Relaxed structures from a DFT study of the Σ33 (441)[1-10] symmetric tilt grain boundary in CsCl-type IrAl

They can include metastable forms and reference structures, such as a clean host or a free molecule. Learned potentials proposed many of the starting structures, and made any amorphous part.

One form of the boundary (88 Al and 88 Ir atoms), relaxed in r2SCAN:
176
Lattice="8.4672 0 0 -2.1168 12.1601 0 0 0 23.8299" pbc="T T T"
Ir 5.275 12.159 0.149
Ir 1.063 12.158 0.152
Al -1.056 10.704 0.429
Al 3.176 10.693 0.425
Ir 1.066 9.236 0.731
Ir 5.287 9.237 0.718
Al -1.052 7.744 1.014
Al 3.181 7.739 0.982
Ir 1.07 6.266 1.168
Ir 5.297 6.258 1.184
Al 3.19 4.792 1.424
Al 7.415 4.792 1.443
Ir 1.071 3.318 1.61
Ir 5.304 3.317 1.627
Al 3.177 1.818 1.939
Al 7.431 1.834 1.956
Ir 1.059 0.356 2.199
Ir 5.289 0.353 2.217
Al 1.044 11.097 2.61
Al 5.306 11.088 2.589
Ir -1.054 9.634 2.807
Ir 3.17 9.639 2.821
Al 1.059 8.143 3.048
Al 5.304 8.157 3.002
Ir -1.056 6.623 3.24
Ir 3.184 6.619 3.23
Al 1.082 5.121 3.486
Al 5.353 5.087 3.626
Ir 3.264 3.641 3.692
Ir 7.524 3.668 3.723
Al 5.436 2.211 3.914
Al 1.054 2.193 3.957
Ir 7.48 0.747 4.318
Ir 3.23 0.862 4.287
Al 3.157 11.572 4.88
Ir 1.028 10.09 5.003
Ir 5.312 10.061 4.972
Al -1.077 8.505 5.074
Al 3.158 8.539 5.086
Ir 1.056 6.96 5.19
Ir 5.248 7.033 5.151
Al -0.973 11.857 5.309
Al 2.844 5.19 5.582
Al 4.239 2.348 6.11
Ir 6.559 2.835 6.109
Ir 1.928 2.877 6.106
Al 0.01 4.732 6.114
Al 5.675 5.153 6.611
Al 5.192 11.908 6.864
Ir -1.053 6.95 7.021
Ir 3.202 7.062 7.074
Al 1.07 8.519 7.132
Al 5.309 8.535 7.136
Ir -1.068 10.043 7.233
Ir 3.203 10.114 7.211
Al 1.075 11.585 7.318
Ir 0.983 0.74 7.884
Ir 5.235 0.869 7.939
Al 3.026 2.212 8.296
Al 7.416 2.198 8.277
Ir 5.204 3.64 8.513
Ir 0.946 3.677 8.497
Al 3.112 5.092 8.574
Al 7.389 5.126 8.738
Ir 1.057 6.639 8.981
Ir 5.278 6.611 8.975
Al -1.065 8.136 9.169
Al 3.167 8.174 9.216
Ir 5.294 9.625 9.413
Ir 1.056 9.655 9.388
Al -1.075 11.091 9.618
Al 3.19 11.1 9.604
Ir 3.177 0.361 9.998
Ir 7.408 0.356 10.02
Al 1.037 1.83 10.248
Al 5.29 1.827 10.284
Ir 3.161 3.323 10.581
Ir 7.398 3.321 10.611
Al 1.052 4.805 10.782
Al 5.277 4.787 10.777
Ir 3.171 6.263 11.025
Ir -1.071 6.268 11.052
Al 1.052 7.74 11.215
Al 5.286 7.751 11.215
Ir -1.052 9.235 11.487
Ir 3.166 9.247 11.494
Al 1.052 10.699 11.785
Al 5.294 10.705 11.789
Ir 1.076 0.001 12.064
Ir 5.287 0.002 12.066
Al 3.174 1.467 12.34
Al 7.407 1.456 12.344
Ir 1.064 2.923 12.632
Ir 5.284 2.924 12.646
Al 3.17 4.421 12.897
Al 7.402 4.416 12.929
Ir 1.053 5.902 13.099
Ir 5.28 5.894 13.083
Al 3.16 7.368 13.339
Al -1.064 7.368 13.358
Ir 1.046 8.843 13.542
Ir 5.279 8.842 13.525
Al -1.08 10.326 13.871
Al 3.174 10.342 13.854
Ir 1.061 11.808 14.132
Ir 5.292 11.804 14.114
Al 1.044 1.072 14.504
Al 5.306 1.064 14.525
Ir 3.18 2.522 14.736
Ir 7.404 2.527 14.722
Al 1.047 4.004 14.917
Al 5.292 4.017 14.963
Ir 3.167 5.541 15.145
Ir 7.407 5.537 15.155
Al 5.269 7.04 15.401
Al 0.998 7.073 15.541
Ir -1.173 8.492 15.638
Ir 3.087 8.519 15.607
Al 0.915 9.949 15.829
Al 5.296 9.967 15.872
Ir 3.12 11.298 16.202
Ir -1.129 11.413 16.233
Al 3.193 0.588 16.795
Ir 1.038 2.099 16.887
Ir 5.322 2.07 16.918
Al 3.193 3.621 17.001
Al 7.427 3.655 16.989
Ir 1.102 5.127 17.066
Ir 5.294 5.2 17.105
Al 7.323 0.304 17.224
Al 3.506 6.97 17.497
Al 6.34 7.428 18.029
Ir -0.209 9.325 18.024
Ir 4.423 9.283 18.02
Al 2.111 9.813 18.025
Al 0.676 7.007 18.526
Al 1.158 0.252 18.779
Ir 7.404 5.21 18.936
Al 5.28 3.641 19.047
Ir 3.148 5.098 18.989
Ir 3.147 2.046 19.126
Ir 7.419 2.117 19.148
Al 1.041 3.625 19.051
Al 5.275 0.575 19.233
Ir 5.367 11.42 19.799
Ir 1.115 11.291 19.854
Al 3.324 9.948 20.211
Al -1.065 9.962 20.192
Ir 1.146 8.52 20.428
Ir 5.404 8.483 20.412
Al 3.238 7.068 20.489
Al -1.038 7.034 20.652
Ir 1.073 5.549 20.89
Ir 5.293 5.521 20.896
Al 3.184 3.986 21.131
Al 7.415 4.024 21.084
Ir 1.056 2.535 21.328
Ir 5.294 2.505 21.303
Al 3.16 1.06 21.519
Al 7.425 1.069 21.533
Ir -1.057 11.805 21.935
Ir 3.173 11.8 21.913
Al 1.06 10.333 22.199
Al 5.314 10.33 22.163
Ir -1.048 8.839 22.526
Ir 3.189 8.838 22.496
Al 1.074 7.373 22.691
Al 5.298 7.355 22.697
Ir 3.18 5.897 22.94
Ir 7.422 5.892 22.967
Al 1.065 4.41 23.129
Al 5.298 4.42 23.13
Ir 3.185 2.914 23.409
Ir 7.402 2.925 23.402
Al 1.056 1.455 23.704
Al 5.298 1.461 23.7

One form of the boundary (90 Al and 90 Ir atoms), relaxed in r2SCAN:
180
Lattice="8.4672 0 0 -2.1168 12.1601 0 0 0 24.2413" pbc="T T T"
Ir 1.036 12.139 0.193
Ir 5.27 12.139 0.193
Al 3.161 10.678 0.437
Al -1.084 10.697 0.492
Ir 1.045 9.227 0.766
Ir 5.269 9.224 0.756
Al 3.156 7.737 0.989
Al -1.075 7.754 1.009
Ir 1.04 6.26 1.234
Ir 5.277 6.268 1.199
Al 7.392 4.771 1.446
Al 3.154 4.787 1.46
Ir 5.268 3.286 1.619
Ir 1.041 3.286 1.715
Al 3.144 1.774 1.983
Al 7.392 1.783 1.969
Ir 5.262 0.299 2.232
Ir 1.039 0.363 2.275
Al 5.305 11.06 2.637
Al 1.004 11.079 2.671
Ir -1.072 9.603 2.863
Ir 3.156 9.606 2.87
Al 1.04 8.155 3.086
Al 5.28 8.159 3.067
Ir -1.07 6.625 3.274
Ir 3.158 6.635 3.277
Al 5.274 5.127 3.481
Al 1.04 5.08 3.599
Ir 3.181 3.603 3.693
Ir 7.358 3.611 3.678
Al 5.229 2.116 3.896
Al 1.028 2.206 4.179
Ir 7.373 0.768 4.322
Ir 3.151 0.766 4.403
Al 3.178 11.458 4.799
Ir 5.309 10.028 5.06
Ir 1.027 10.051 5.078
Ir 5.279 7.013 5.248
Al -1.057 8.53 5.197
Al 3.158 8.546 5.225
Ir 1.052 6.996 5.267
Al -1.152 11.823 5.444
Al 3.196 5.287 5.514
Al 7.363 5.312 5.501
Ir 5.297 3.816 5.651
Ir 2.351 2.93 6.224
Al 6.039 1.606 6.27
Ir -0.266 2.981 6.26
Al 1.191 11.976 6.934
Al 1.057 5.234 6.97
Al 5.293 5.598 7.228
Ir 3.163 7.044 7.26
Ir -1.047 7.059 7.261
Al 1.06 8.581 7.29
Al 5.293 8.58 7.286
Ir -1.04 10.087 7.4
Ir 3.161 10.057 7.44
Al 5.295 11.528 7.668
Ir 1.098 0.864 7.995
Ir 5.293 0.684 8.302
Al 3.308 2.218 8.361
Al 7.378 2.195 8.469
Ir 1.083 3.588 8.725
Ir 5.32 3.686 8.782
Al 3.168 5.099 8.904
Al 7.451 5.102 8.906
Ir 1.069 6.644 9.199
Ir 5.304 6.726 9.313
Al -1.035 8.196 9.435
Al 3.182 8.203 9.424
Ir 1.064 9.631 9.637
Ir 5.322 9.658 9.636
Al -1.01 11.153 9.774
Al 3.178 11.038 9.922
Ir 3.183 0.382 10.242
Ir 7.458 0.365 10.256
Al 1.088 1.799 10.48
Al 5.313 1.844 10.535
Ir 3.181 3.322 10.8
Ir 7.444 3.309 10.822
Al 1.077 4.792 10.994
Al 5.31 4.794 11.039
Ir -1.041 6.278 11.275
Ir 3.189 6.287 11.272
Al 1.071 7.768 11.454
Al 5.315 7.79 11.555
Ir -1.048 9.27 11.731
Ir 3.204 9.252 11.749
Al 1.07 10.735 11.998
Al 5.319 10.727 12.05
Ir 1.081 0.021 12.313
Ir 5.315 0.021 12.313
Al 3.189 1.482 12.558
Al 7.434 1.463 12.612
Ir 1.082 2.936 12.876
Ir 5.305 2.933 12.886
Al 3.194 4.423 13.109
Al 7.425 4.407 13.129
Ir 1.074 5.892 13.32
Ir 5.31 5.9 13.355
Al -1.042 7.389 13.567
Al 3.196 7.374 13.581
Ir 1.082 8.874 13.74
Ir 5.309 8.874 13.836
Al -1.042 10.377 14.089
Al 3.206 10.386 14.104
Ir 5.311 11.798 14.396
Ir 1.088 11.861 14.353
Al 1.045 1.1 14.757
Al 5.347 1.081 14.791
Ir 3.194 2.554 14.991
Ir 7.422 2.557 14.983
Al 1.071 4.001 15.187
Al 5.311 4.005 15.207
Ir 3.193 5.525 15.398
Ir 7.421 5.535 15.394
Al 1.077 7.033 15.602
Al 5.311 7.08 15.72
Ir -1.008 8.549 15.798
Ir 3.169 8.557 15.813
Al 1.122 10.044 16.017
Al 5.322 9.955 16.299
Ir -1.023 11.392 16.443
Ir 3.199 11.394 16.524
Al 3.173 0.702 16.919
Ir 1.041 2.132 17.181
Ir 5.323 2.109 17.198
Al 3.192 3.614 17.346
Al 7.407 3.63 17.318
Ir 1.071 5.147 17.369
Ir 5.298 5.164 17.387
Al 7.502 0.337 17.565
Al -1.012 6.848 17.622
Al 3.154 6.873 17.634
Ir 1.053 8.344 17.772
Ir 4 9.23 18.344
Ir 6.616 9.179 18.381
Al 0.311 10.554 18.391
Al 5.159 0.184 19.055
Al 5.293 6.926 19.091
Al 1.057 6.562 19.349
Al 1.058 3.58 19.406
Al 5.29 3.579 19.411
Ir 3.187 5.116 19.38
Ir 7.397 5.102 19.382
Ir 7.39 2.074 19.521
Ir 3.189 2.103 19.561
Al 1.055 0.632 19.788
Ir 5.253 11.296 20.116
Ir 1.058 11.476 20.422
Al 3.043 9.942 20.482
Al -1.028 9.966 20.589
Ir 5.268 8.572 20.845
Ir 1.031 8.474 20.903
Al -1.1 7.058 21.026
Al 3.182 7.061 21.024
Ir 5.281 5.516 21.32
Ir 1.046 5.434 21.433
Al 3.169 3.957 21.544
Al 7.386 3.964 21.556
Ir 1.029 2.502 21.756
Ir 5.286 2.529 21.758
Al 7.36 1.007 21.894
Al 3.172 1.122 22.043
Ir -1.107 11.795 22.376
Ir 3.167 11.778 22.362
Al 5.263 10.361 22.6
Al 1.038 10.316 22.656
Ir 3.17 8.838 22.921
Ir -1.094 8.851 22.942
Al 5.274 7.368 23.115
Al 1.041 7.366 23.159
Ir 3.161 5.873 23.392
Ir 7.391 5.882 23.395
Al 5.279 4.392 23.575
Al 1.036 4.37 23.676
Ir 3.146 2.908 23.869
Ir 7.399 2.89 23.851
Al 5.281 1.425 24.118
Al 1.031 1.433 24.171

One form of the boundary (90 Al and 90 Ir atoms), relaxed in r2SCAN:
180
Lattice="8.4672 0 0 2.1168 12.1601 0 0 0 24.2376" pbc="T T T"
Al 3.205 10.726 0.126
Al 7.419 10.734 0.094
Ir 9.547 9.25 0.385
Ir 5.308 9.271 0.403
Al 7.42 7.803 0.592
Al 3.198 7.757 0.668
Ir 5.307 6.28 0.86
Ir 9.543 6.282 0.863
Al 3.196 4.792 1.141
Al 7.424 4.79 1.098
Ir 1.094 3.314 1.326
Ir 5.297 3.315 1.323
Al 7.424 1.842 1.601
Al 3.21 1.797 1.655
Ir 1.109 0.362 1.901
Ir 5.303 0.381 1.869
Al 9.52 11.036 2.213
Al 5.349 11.154 2.361
Ir 3.204 9.648 2.519
Ir 7.414 9.641 2.475
Al 5.306 8.197 2.698
Al 9.541 8.204 2.709
Ir 7.422 6.71 2.822
Ir 3.186 6.658 2.933
Al 1.101 5.1 3.231
Al 5.283 5.099 3.229
Ir 3.2 3.589 3.408
Ir 7.432 3.68 3.359
Al 1.028 2.194 3.672
Ir 7.406 0.68 3.833
Al 5.419 2.208 3.766
Ir 3.217 0.862 4.143
Al 3.176 11.534 4.509
Ir 5.318 10.086 4.734
Ir 9.507 10.058 4.694
Al 7.412 8.574 4.825
Al 7.408 5.598 4.908
Ir 9.54 7.046 4.872
Ir 5.281 7.057 4.873
Al 3.177 8.585 4.863
Al 3.178 5.235 5.163
Al 7.537 11.956 5.196
Al 8.142 1.617 5.859
Ir 4.471 2.941 5.908
Ir 1.853 2.977 5.873
Ir 7.414 3.823 6.487
Al 1.017 5.311 6.634
Al 5.315 5.294 6.621
Al 5.201 11.828 6.692
Ir 3.168 6.996 6.868
Ir 7.397 7.016 6.886
Al 5.277 8.532 6.938
Al 9.526 8.545 6.907
Ir 7.381 10.024 7.065
Ir 3.196 10.057 7.057
Al 9.525 11.462 7.329
Ir 5.262 0.744 7.731
Ir 1.021 0.787 7.804
Al 3.152 2.207 7.954
Al 7.336 2.116 8.231
Ir 5.296 3.6 8.441
Ir 1.011 3.618 8.456
Al 3.156 5.079 8.539
Al 7.392 5.131 8.653
Ir 5.273 6.621 8.859
Ir 9.515 6.642 8.858
Al 3.166 8.161 9.044
Al 7.389 8.155 9.072
Ir 5.278 9.603 9.275
Ir 9.509 9.609 9.257
Al 3.192 11.066 9.479
Al 7.354 11.075 9.478
Ir 7.385 0.301 9.892
Ir 3.153 0.362 9.865
Al 1.043 1.784 10.157
Al 5.261 1.775 10.153
Ir 3.156 3.284 10.425
Ir 7.386 3.289 10.506
Al 1.044 4.789 10.676
Al 5.27 4.77 10.685
Ir 3.16 6.259 10.902
Ir 7.39 6.271 10.933
Al 9.509 7.738 11.141
Al 5.272 7.755 11.13
Ir 3.151 9.227 11.369
Ir 7.394 9.226 11.376
Al 5.279 10.703 11.658
Al 9.497 10.674 11.678
Ir 3.14 12.141 11.94
Ir 7.397 12.139 11.938
Al 3.165 1.426 12.213
Al 7.379 1.434 12.245
Ir 1.037 2.91 12.504
Ir 5.276 2.889 12.521
Al 3.164 4.357 12.711
Al 7.386 4.403 12.787
Ir 1.041 5.878 12.982
Ir 5.277 5.88 12.979
Al 3.16 7.37 13.216
Al 7.388 7.368 13.26
Ir 5.287 8.845 13.442
Ir 9.49 8.846 13.445
Al 3.16 10.318 13.72
Al 7.374 10.363 13.774
Ir 5.281 11.779 13.988
Ir 9.475 11.798 14.02
Al 1.064 1.124 14.331
Al 5.235 1.006 14.48
Ir 3.17 2.519 14.594
Ir 7.38 2.512 14.638
Al 1.043 3.956 14.828
Al 5.278 3.963 14.817
Ir 3.162 5.45 14.94
Ir 7.398 5.502 15.052
Al 5.301 7.061 15.348
Al 9.483 7.06 15.35
Ir 3.152 8.48 15.477
Ir 7.384 8.571 15.527
Al 9.556 9.966 15.791
Al 5.165 9.952 15.885
Ir 3.178 11.48 15.952
Ir 7.367 11.298 16.262
Al 7.408 0.626 16.628
Ir 1.077 2.102 16.813
Ir 5.266 2.075 16.853
Al 3.172 3.586 16.944
Al 7.407 3.575 16.981
Ir 1.044 5.114 16.991
Ir 5.303 5.103 16.992
Al 3.176 6.562 17.027
Al 3.047 0.204 17.315
Al 7.406 6.925 17.282
Ir 6.113 9.219 18.027
Ir 8.731 9.183 17.991
Al 2.442 10.543 17.978
Ir 3.17 8.337 18.606
Al 5.269 6.866 18.74
Al 5.383 0.332 18.811
Al 9.567 6.849 18.753
Al 1.058 3.615 19.026
Ir 3.187 5.144 19.005
Ir 7.416 5.164 18.987
Al 5.307 3.628 19.057
Ir 3.203 2.136 19.184
Ir 7.388 2.103 19.175
Al 1.059 0.698 19.448
Ir 5.322 11.416 19.85
Ir 9.563 11.373 19.922
Al 7.432 9.953 20.073
Al 3.248 10.044 20.349
Ir 9.573 8.542 20.575
Ir 5.288 8.56 20.559
Al 7.428 7.081 20.657
Al 3.192 7.029 20.771
Ir 1.069 5.518 20.977
Ir 5.311 5.539 20.978
Al 3.195 4.005 21.191
Al 7.418 3.999 21.163
Ir 1.075 2.551 21.376
Ir 5.306 2.557 21.394
Al 3.229 1.085 21.597
Al 7.392 1.094 21.597
Ir 7.431 11.798 21.983
Ir 3.199 11.859 22.01
Al 5.323 10.386 22.272
Al 9.541 10.376 22.276
Ir 7.428 8.876 22.543
Ir 3.198 8.871 22.625
Al 5.314 7.39 22.804
Al 9.54 7.371 22.795
Ir 7.424 5.901 23.021
Ir 3.194 5.889 23.052
Al 5.312 4.405 23.249
Al 1.075 4.422 23.259
Ir 3.19 2.934 23.495
Ir 7.433 2.933 23.488
Al 1.087 1.486 23.797
Al 5.305 1.457 23.777
Ir 3.187 0.021 24.057
Ir 7.444 0.019 24.059

One form of the boundary (44 Al and 44 Ir atoms), relaxed in r2SCAN:
88
Lattice="4.2336 0 0 2.1168 12.1601 0 0 0 23.8134" pbc="T T T"
Al 3.302 10.411 0.139
Ir 5.415 8.917 0.492
Al 3.296 7.427 0.789
Ir 1.177 5.948 1.009
Al 3.299 4.476 1.219
Ir 1.188 2.995 1.427
Al 3.302 1.524 1.673
Ir 1.177 0.057 1.902
Al 5.406 10.76 2.217
Ir 3.283 9.335 2.547
Al 5.399 7.821 2.853
Ir 3.285 6.308 3.064
Al 1.201 4.829 3.38
Ir 3.336 3.356 3.493
Al 1.228 1.858 3.825
Ir 3.305 0.413 3.928
Al 3.282 11.316 4.569
Ir 5.376 9.787 4.66
Al 3.267 8.294 4.795
Ir 5.374 6.719 5.074
Al 3.409 5.086 5.554
Al 3.478 2.074 5.675
Ir 1.365 3.607 5.655
Ir 3.177 7.167 6.906
Al 5.284 8.574 6.891
Ir 3.16 10.216 6.892
Al 5.229 11.722 6.915
Ir 0.769 1.245 7.565
Al 2.895 2.663 8.02
Ir 0.818 4.006 8.335
Al 2.984 5.387 8.503
Ir 5.207 6.916 8.823
Al 3.082 8.436 8.982
Ir 5.199 9.939 9.097
Al 3.058 11.43 9.219
Ir 3.024 0.683 9.665
Al 0.903 2.15 9.973
Ir 3.032 3.636 10.394
Al 0.929 5.11 10.601
Ir 3.065 6.576 10.859
Al 5.181 8.062 11.015
Ir 3.061 9.556 11.234
Al 5.172 11.011 11.472
Ir 0.933 0.302 11.734
Al 3.049 1.749 12.045
Ir 0.936 3.243 12.398
Al 3.055 4.733 12.696
Ir 5.174 6.212 12.916
Al 3.051 7.684 13.126
Ir 5.162 9.165 13.334
Al 3.049 10.636 13.579
Ir 5.174 12.103 13.809
Al 0.945 1.4 14.124
Ir 3.067 2.825 14.453
Al 0.951 4.339 14.76
Ir 3.065 5.852 14.971
Al 5.15 7.331 15.287
Ir 3.014 8.804 15.399
Al 5.122 10.302 15.732
Ir 3.045 11.747 15.835
Al 3.069 0.844 16.475
Ir 0.974 2.373 16.567
Al 3.083 3.866 16.702
Ir 0.976 5.441 16.98
Al 2.941 7.075 17.461
Ir 4.985 8.553 17.562
Al 2.872 10.086 17.582
Al 1.121 0.438 18.822
Ir 3.191 1.944 18.799
Al 1.067 3.586 18.798
Ir 3.174 4.993 18.812
Ir 5.581 10.915 19.472
Al 3.456 9.498 19.926
Ir 5.533 8.154 20.242
Al 3.366 6.773 20.41
Ir 1.143 5.244 20.73
Al 3.268 3.724 20.889
Ir 1.151 2.221 21.004
Al 3.293 0.73 21.126
Ir 3.326 11.477 21.571
Al 5.447 10.01 21.88
Ir 3.319 8.524 22.301
Al 5.421 7.05 22.507
Ir 3.286 5.584 22.766
Al 1.169 4.098 22.922
Ir 3.29 2.604 23.141
Al 1.179 1.149 23.379
Ir 5.417 11.858 23.641

One form of the boundary (44 Al and 44 Ir atoms), relaxed in r2SCAN:
88
Lattice="4.2336 0 0 2.1168 12.1601 0 0 0 23.8276" pbc="T T T"
Ir 5.227 10.762 0.09
Al 3.117 9.304 0.282
Ir 5.239 7.818 0.519
Al 3.123 6.282 0.754
Ir 1.004 4.771 0.943
Al 3.106 3.274 1.287
Ir 0.978 1.82 1.529
Al 3.108 0.403 1.966
Ir 3.118 11.135 2.245
Al 5.243 9.681 2.426
Ir 3.133 8.207 2.569
Al 5.249 6.675 2.723
Ir 3.133 5.13 2.949
Al 0.95 3.624 3.287
Ir 3.075 2.203 3.695
Al 0.995 0.85 4.186
Ir 5.259 11.523 4.486
Al 3.144 6.978 4.693
Ir 5.273 8.537 4.661
Al 3.153 10.031 4.659
Ir 1.038 5.499 4.807
Al 1.905 3.372 5.74
Al 3.269 1.044 6.537
Ir 3.186 5.43 6.549
Al 5.329 6.957 6.705
Ir 3.199 8.507 6.742
Al 5.322 10.049 6.792
Ir 3.216 11.497 6.974
Ir 1.16 2.109 7.757
Al 3.296 3.507 8.053
Ir 1.095 5.058 8.411
Al 3.215 6.609 8.637
Ir 5.335 8.158 8.818
Al 3.225 9.66 8.968
Ir 5.351 11.085 9.214
Al 1.124 0.333 9.463
Ir 3.254 1.765 9.911
Al 1.128 3.209 10.098
Ir 3.228 4.718 10.42
Al 1.11 6.226 10.602
Ir 3.228 7.767 10.853
Al 5.35 9.263 11.092
Ir 3.24 10.707 11.356
Al 5.353 12.137 11.669
Ir 1.123 1.398 12.003
Al 3.233 2.856 12.196
Ir 1.112 4.343 12.433
Al 3.228 5.878 12.668
Ir 5.346 7.389 12.856
Al 3.244 8.886 13.201
Ir 5.372 10.34 13.443
Al 3.242 11.757 13.88
Ir 3.233 1.025 14.158
Al 1.107 2.479 14.34
Ir 3.218 3.953 14.483
Al 1.101 5.485 14.636
Ir 3.218 7.031 14.863
Al 5.4 8.536 15.201
Ir 3.275 9.957 15.609
Al 5.355 11.31 16.1
Ir 1.092 0.637 16.4
Al 3.198 2.129 16.572
Ir 1.077 3.623 16.575
Al 3.206 5.182 16.607
Ir 5.313 6.661 16.721
Al 4.446 8.788 17.654
Ir 3.164 6.73 18.463
Al 3.082 11.116 18.45
Al 1.021 5.203 18.619
Al 1.028 2.112 18.706
Ir 3.151 3.653 18.655
Ir 3.135 0.663 18.888
Ir 5.191 10.051 19.671
Al 3.054 8.653 19.966
Ir 5.255 7.102 20.325
Al 3.135 5.551 20.551
Ir 1.015 4.002 20.731
Al 3.126 2.5 20.882
Ir 1 1.075 21.128
Al 5.227 11.827 21.377
Ir 3.096 10.395 21.825
Al 5.222 8.951 22.012
Ir 3.122 7.442 22.334
Al 5.24 5.934 22.516
Ir 3.122 4.393 22.767
Al 1 2.897 23.006
Ir 3.111 1.453 23.27
Al 0.997 0.023 23.582

One form of the boundary (88 Al and 88 Ir atoms), relaxed in r2SCAN:
176
Lattice="8.4672 0 0 -2.1168 12.1601 0 0 0 23.8927" pbc="T T T"
Ir 3.198 0.023 0.162
Ir 7.431 0.029 0.167
Al 3.186 10.726 0.435
Al -1.041 10.732 0.463
Ir 5.305 9.277 0.736
Ir 1.073 9.273 0.753
Al -1.05 7.779 1.042
Al 3.182 7.797 0.977
Ir 1.062 6.304 1.191
Ir 5.295 6.299 1.192
Al 3.189 4.843 1.396
Al 7.412 4.817 1.493
Ir 1.069 3.352 1.612
Ir 5.317 3.351 1.632
Al 3.182 1.814 1.954
Al 7.42 1.877 1.985
Ir 1.063 0.389 2.218
Ir 5.317 0.379 2.219
Al 1.062 11.131 2.649
Al 5.309 11.115 2.639
Ir -1.045 9.669 2.846
Ir 3.179 9.672 2.84
Al 5.295 8.211 3.017
Al 1.056 8.181 3.072
Ir 3.172 6.665 3.214
Ir -1.068 6.66 3.271
Al 1.005 5.131 3.523
Ir 3.119 3.694 3.614
Al 5.311 5.121 3.606
Ir 7.376 3.652 3.809
Al 5.182 2.239 3.924
Al 1.088 2.257 3.937
Ir 3.118 0.826 4.323
Ir 7.345 0.839 4.295
Ir 1.043 10.092 5.047
Ir 5.257 7.068 5.147
Al -1.06 8.533 5.116
Al 3.171 8.566 5.111
Ir 5.313 10.128 5.052
Al 3.161 11.712 5.146
Ir 1.082 6.968 5.211
Al 3.059 5.32 5.449
Al -1.102 11.957 5.422
Al 6.367 2.333 6.131
Ir 4.107 3.06 6.087
Ir 0.253 2.453 6.176
Al 0.118 4.871 6.225
Al 5.416 5.241 6.739
Ir -1.082 6.915 7.05
Ir 3.203 7.061 7.121
Al 1.048 8.48 7.173
Al 5.3 8.507 7.165
Ir -1.058 10.009 7.294
Ir 3.167 10.069 7.28
Al 1.086 11.577 7.314
Al 5.276 11.564 7.371
Ir 5.314 0.825 7.934
Ir 1.106 0.696 8.002
Al 3.133 2.182 8.156
Al 7.492 2.187 8.374
Ir 1.099 3.624 8.55
Ir 5.352 3.61 8.581
Al 3.172 5.042 8.587
Al 7.436 5.084 8.767
Ir 1.071 6.597 9.014
Ir 5.288 6.59 9.035
Al -1.056 8.091 9.216
Al 3.166 8.136 9.276
Ir 1.046 9.61 9.437
Ir 5.279 9.606 9.444
Al -1.07 11.035 9.714
Al 3.156 11.082 9.664
Ir 3.158 0.334 10.033
Ir 7.387 0.324 10.057
Al 1.063 1.808 10.316
Al 5.264 1.788 10.318
Ir 3.164 3.284 10.61
Ir 7.392 3.28 10.665
Al 1.054 4.762 10.825
Al 5.279 4.751 10.836
Ir -1.066 6.229 11.099
Ir 3.175 6.223 11.058
Al 1.046 7.701 11.257
Al 5.287 7.71 11.277
Ir -1.07 9.197 11.535
Ir 3.152 9.218 11.537
Al 1.038 10.682 11.831
Al 5.282 10.673 11.842
Ir -1.081 12.132 12.113
Ir 3.153 12.137 12.109
Al 3.165 1.434 12.382
Al 7.392 1.429 12.41
Ir 1.045 2.883 12.682
Ir 5.277 2.887 12.7
Al 3.168 4.363 12.923
Al 7.401 4.381 12.988
Ir 1.056 5.861 13.138
Ir 5.288 5.856 13.137
Al 3.161 7.317 13.342
Al -1.062 7.343 13.439
Ir 1.033 8.809 13.578
Ir 5.282 8.808 13.558
Al -1.07 10.283 13.931
Al 3.168 10.346 13.9
Ir 1.033 11.781 14.166
Ir 5.287 11.771 14.164
Al 1.041 1.045 14.586
Al 5.288 1.029 14.595
Ir 3.171 2.488 14.786
Ir 7.395 2.491 14.792
Al 1.055 3.949 14.963
Al 5.294 3.979 15.018
Ir 3.178 5.495 15.16
Ir 7.418 5.5 15.217
Al 5.345 7.029 15.47
Al 1.039 7.039 15.553
Ir 3.231 8.466 15.56
Ir -1.025 8.508 15.755
Al 1.168 9.921 15.871
Al 5.262 9.903 15.883
Ir -0.994 11.321 16.241
Ir 3.232 11.334 16.269
Ir 1.038 2.032 16.998
Ir 5.307 2.068 16.993
Al 3.189 0.448 17.093
Al 3.18 3.594 17.058
Al 7.41 3.627 17.063
Ir 1.094 5.092 17.093
Ir 5.268 5.192 17.158
Al 7.452 0.203 17.369
Al 3.291 6.84 17.395
Ir 2.243 9.1 18.034
Ir 6.098 9.707 18.123
Al -0.017 9.827 18.077
Al 6.232 7.289 18.172
Al 0.934 6.919 18.686
Ir 7.432 5.245 18.997
Al 1.051 3.653 19.111
Al 5.302 3.68 19.119
Ir 3.147 5.1 19.067
Ir 3.184 2.091 19.226
Ir 7.408 2.151 19.241
Al 1.074 0.596 19.318
Al 5.265 0.583 19.261
Ir 1.036 11.335 19.881
Ir 5.245 11.464 19.948
Al 3.218 9.978 20.102
Al -1.142 9.973 20.32
Al 3.179 7.119 20.533
Ir 0.998 8.55 20.527
Ir 5.251 8.537 20.496
Al -1.085 7.076 20.714
Ir 1.063 5.57 20.982
Ir 5.279 5.563 20.961
Al 3.184 4.024 21.223
Al 7.407 4.069 21.162
Ir 5.304 2.55 21.383
Ir 1.071 2.554 21.39
Al 3.194 1.078 21.61
Al 7.42 1.125 21.66
Ir -1.036 11.836 22.003
Ir 3.193 11.826 21.98
Al 1.086 10.372 22.264
Al 5.287 10.353 22.263
Ir -1.041 8.88 22.611
Ir 3.186 8.876 22.556
Al 1.071 7.41 22.782
Al 5.297 7.398 22.771
Ir 3.175 5.938 23.004
Ir 7.417 5.931 23.045
Al 1.064 4.45 23.224
Al 5.304 4.459 23.203
Ir 3.199 2.942 23.483
Ir 7.42 2.963 23.481
Al 1.069 1.487 23.789
Al 5.312 1.478 23.777
